Relaxed structures from a DFT study of N on O's site in amorphous Ga-Zn oxide (Ga:Zn = 1:5)

They can include metastable forms and reference structures, such as a clean host or a free molecule. Learned potentials proposed many of the starting structures, and made any amorphous part.

A periodic cell (Ga12NO77Zn60, charge -1), relaxed in HSE06:
150
Lattice="12.244 0 0 0 12.244 0 0 0 12.244" pbc="T T T"
Zn 11.026 1.532 0.013
Zn 8.638 11.837 0.046
O 2.759 9.824 0.068
O 7.664 10.18 0.084
Zn 7.868 2.415 0.198
Ga 0.944 3.519 0.222
O 5.099 12.096 0.203
Ga 3.773 8.305 0.371
Zn 5.761 10.27 0.417
O 0.883 5.31 0.589
O 0.328 0.426 0.737
Ga 8.69 8.871 0.839
O 10.415 9.335 0.96
O 9.601 2.362 1.056
Zn 2.773 5.703 1.078
Zn 5.887 4.272 1.195
Zn 11.438 6.214 1.157
Zn 11.217 11.304 1.173
O 9.651 5.568 1.458
O 5.129 8.864 1.667
O 0.425 9.958 1.692
O 3.233 1.374 1.805
O 4.094 4.584 1.789
O 2.726 7.514 1.826
Zn 5.294 0.791 1.934
O 0.631 2.854 1.875
Zn 2.259 10.214 1.888
Ga 1.343 1.148 2.023
O 6.427 2.456 1.973
O 9.42 11.908 2.061
O 6.472 5.939 2.462
Ga 9.48 1.443 2.613
O 8.102 8.964 2.636
Zn 6.463 7.843 2.746
Zn 11.359 8.933 2.674
Zn 3.492 3.021 2.882
Zn 8.391 5.607 2.863
O 11.918 7.014 2.878
O 6.016 11.488 2.901
Zn 7.952 11.004 2.996
Zn 1.569 7.46 3.263
Zn 4.914 9.897 3.338
Zn 4.884 5.377 3.477
Zn 0.118 3.519 3.61
O 3.115 10.493 3.569
O 1.101 0.425 3.661
O 10.813 2.088 3.72
O 8.148 1.527 3.912
Ga 6.781 2.836 3.901
O 2.024 3.704 4.03
O 5.034 3.495 4.132
O 7.97 4.249 4.302
Zn 10.759 6.416 4.314
O 10.746 9.265 4.446
O 8.816 6.757 4.456
O 5.913 8.618 4.544
Zn 8.92 8.694 4.498
Zn 2.719 0.046 4.55
O 3.575 6.221 4.637
O 4.387 0.946 4.666
Zn 11.862 0.845 4.779
Zn 9.665 3.346 4.798
O 11.195 4.575 4.76
Zn 5.968 12.029 4.827
O 1.221 8.337 4.891
O 7.835 11.212 4.96
Ga 2.648 4.804 5.306
Zn 2.435 9.714 5.253
Zn 8.826 0.572 5.601
Zn 7.649 5.684 5.684
Zn 4.724 7.49 5.668
Ga 11.919 8.675 5.758
O 6.497 2.397 5.944
Ga 4.658 2.24 5.951
Zn 6.901 9.702 5.962
O 10.646 12.205 6.024
O 0.409 1.79 6.349
O 11.227 7.004 6.258
O 2.092 11.407 6.273
O 9.361 2.469 6.494
O 3.62 3.676 6.513
O 3.657 8.875 6.487
O 5.539 10.963 6.481
Zn 11.639 5.031 6.618
O 5.903 6.152 6.581
O 8.69 9.099 6.583
O 1.366 4.965 6.663
Zn 9.961 10.644 6.905
Zn 1.704 2.941 7.091
O 11.828 9.92 7.126
Zn 0.371 11.954 7.098
Ga 7.709 2.471 7.327
Zn 9.662 7.472 7.295
Zn 3.738 11.166 7.273
O 4.391 1.027 7.484
Zn 11.047 2.034 7.481
O 8.482 5.986 7.474
Zn 4.615 5.067 7.598
O 7.857 0.67 7.696
Zn 6.075 0.025 7.814
O 10.973 3.992 8.132
Ga 2.95 8.464 8.11
Zn 1.667 6.07 8.215
Zn 6.827 6.77 8.262
O 3.619 6.741 8.369
O 1.24 7.928 8.407
O 11.872 0.597 8.748
O 7.527 3.523 8.77
Zn 9.118 4.645 8.759
O 2.064 2.536 8.884
Zn 11.989 8.987 8.892
O 9.517 11.017 8.893
O 6.862 8.637 9.007
Zn 8.564 9.397 8.959
O 3.431 10.031 8.998
O 10.167 8.196 9.081
Zn 3.69 1.475 9.209
O 4.415 4.391 9.388
Zn 8.422 0.257 9.521
O 5.981 11.547 9.598
Zn 5.308 9.766 9.653
O 1.124 5.197 9.846
Zn 0.906 1.416 9.994
Zn 11.61 4.306 9.96
O 6.328 6.107 10.02
Zn 11.157 11.461 9.959
Zn 2.679 3.941 10.073
Zn 6.15 3.849 10.175
Zn 4.404 6.274 10.155
O 0.324 10.124 10.4
O 2.51 0.39 10.541
O 9.896 5.226 10.482
O 4.965 2.009 10.623
Zn 2.277 10.719 10.637
Zn 10.177 7.17 10.704
Zn 6.825 7.745 10.925
Ga 6.007 0.536 10.979
O 12.069 2.779 11.138
N 7.797 0.955 11.189
Zn 1.241 6.549 11.216
O 5.198 8.75 11.325
O 3.196 6.776 11.575
O 10.454 11.992 11.641
O 11.834 7.386 11.721
O 2.605 3.204 11.838
O 8.483 7.463 11.864
Zn 3.446 1.42 11.995
O 7.101 4.157 11.956
Zn 8.676 5.315 12.068
Zn 12.215 9.245 12.127

A periodic cell (Ga12O78Zn60), relaxed in r2SCAN:
150
Lattice="12.244 0 0 0 12.244 0 0 0 12.244" pbc="T T T"
O 2.709 9.731 0.025
O 7.744 10.236 0.081
Zn 8.761 11.846 0.117
Ga 0.978 3.541 0.207
Ga 3.838 8.287 0.329
O 5.075 12.019 0.257
Zn 7.668 2.422 0.431
Zn 5.84 10.236 0.434
O 0.908 5.328 0.579
O 0.063 0.375 0.733
Ga 8.746 8.894 0.848
O 9.511 2.351 0.994
O 10.471 9.413 0.983
Zn 2.753 5.765 1.115
Zn 5.826 4.371 1.165
Zn 11.486 6.195 1.181
O 9.694 5.548 1.464
Zn 11.261 11.226 1.527
O 5.166 8.856 1.673
O 3.169 1.354 1.775
O 0.602 2.808 1.826
O 4.063 4.624 1.828
O 0.497 9.938 1.769
Ga 1.263 1.077 1.934
O 2.713 7.613 1.853
Zn 2.357 9.899 1.949
Zn 5.213 0.741 1.978
O 6.32 2.459 1.967
O 9.453 11.92 2.051
O 6.479 5.928 2.475
Ga 9.515 1.485 2.584
O 8.126 8.99 2.639
Zn 11.506 8.779 2.675
Zn 6.504 7.833 2.755
Zn 3.482 3.004 2.861
Zn 8.412 5.58 2.851
O 12.052 6.902 2.93
O 6.041 11.498 2.942
Zn 7.964 11.015 3.027
Zn 1.761 7.265 3.446
Zn 4.972 9.893 3.371
Zn 4.898 5.374 3.517
O 1.072 0.338 3.579
Zn 0.13 3.5 3.588
O 3.162 10.438 3.595
O 10.827 2.091 3.712
O 8.143 1.517 3.827
Ga 6.768 2.817 3.906
O 2.024 3.701 3.996
O 5.027 3.49 4.157
O 7.968 4.226 4.303
Zn 10.79 6.39 4.321
O 8.846 6.733 4.426
O 10.806 9.213 4.403
Zn 2.715 0.013 4.466
Zn 8.967 8.673 4.48
O 3.498 6.247 4.591
O 5.951 8.604 4.56
O 4.376 0.921 4.653
Zn 11.909 0.835 4.752
Zn 9.676 3.362 4.813
O 11.216 4.547 4.769
Zn 5.997 12.053 4.883
O 1.282 8.283 4.966
O 7.874 11.255 4.991
Ga 2.645 4.773 5.305
Zn 2.459 9.704 5.284
Zn 8.916 0.593 5.49
Zn 7.662 5.688 5.661
Zn 4.731 7.493 5.673
Ga 11.947 8.647 5.76
O 6.525 2.256 5.933
Ga 4.662 2.199 5.965
Zn 6.947 9.694 5.976
O 10.696 12.173 5.976
O 2.132 11.424 6.247
O 0.411 1.837 6.28
O 11.245 6.978 6.274
O 9.347 2.379 6.455
O 3.629 3.654 6.512
O 5.894 6.124 6.539
O 3.7 8.88 6.518
O 8.736 9.075 6.523
O 5.615 10.973 6.54
Zn 11.649 5.014 6.631
O 1.378 4.966 6.67
Zn 9.983 10.633 6.882
Zn 1.706 2.925 7.084
O 11.87 9.898 7.124
Zn 0.407 11.911 7.052
Zn 9.68 7.47 7.304
Zn 3.78 11.202 7.267
Zn 11.062 2.012 7.448
Ga 7.717 2.453 7.357
O 8.486 5.989 7.446
O 4.442 0.998 7.52
Zn 4.629 5.049 7.592
Zn 6.159 12.237 7.909
O 7.876 0.764 8.029
O 10.955 3.963 8.119
Ga 2.987 8.473 8.147
Zn 1.674 6.09 8.199
Zn 6.828 6.746 8.235
O 3.648 6.729 8.369
O 1.291 7.937 8.561
O 11.932 0.591 8.665
O 7.517 3.594 8.741
Zn 9.127 4.677 8.757
O 9.579 10.954 8.832
O 2.08 2.548 8.879
Zn 11.99 8.985 8.908
O 6.892 8.601 8.991
Zn 8.574 9.396 8.965
O 3.476 10.062 9.012
O 10.189 8.165 9.092
Zn 3.709 1.514 9.211
O 4.434 4.355 9.374
Zn 5.34 9.717 9.636
Zn 8.684 0.322 9.688
O 6.091 11.469 9.684
O 1.127 5.216 9.839
Zn 11.626 4.309 9.935
Zn 11.23 11.441 9.877
Zn 0.91 1.411 9.956
O 6.344 6.088 10.011
Zn 2.677 3.975 10.057
Zn 6.181 3.89 10.172
Zn 4.416 6.246 10.156
O 0.334 10.166 10.421
O 9.916 5.225 10.487
O 2.509 0.411 10.568
O 4.99 1.983 10.649
Zn 2.324 10.73 10.641
Zn 10.226 7.174 10.735
Zn 6.888 7.707 10.918
Ga 5.915 0.45 11.012
O 10.113 0.194 11.089
O 12.114 2.79 11.112
Zn 1.255 6.597 11.188
O 5.27 8.729 11.329
O 7.631 0.948 11.406
O 3.226 6.749 11.586
O 2.654 3.256 11.833
O 11.866 7.429 11.769
O 8.529 7.471 11.893
Zn 3.438 1.468 11.997
O 7.087 4.167 11.977
Zn 8.719 5.267 12.079
Zn 10.957 1.603 12.158
Zn 0.079 9.292 12.163
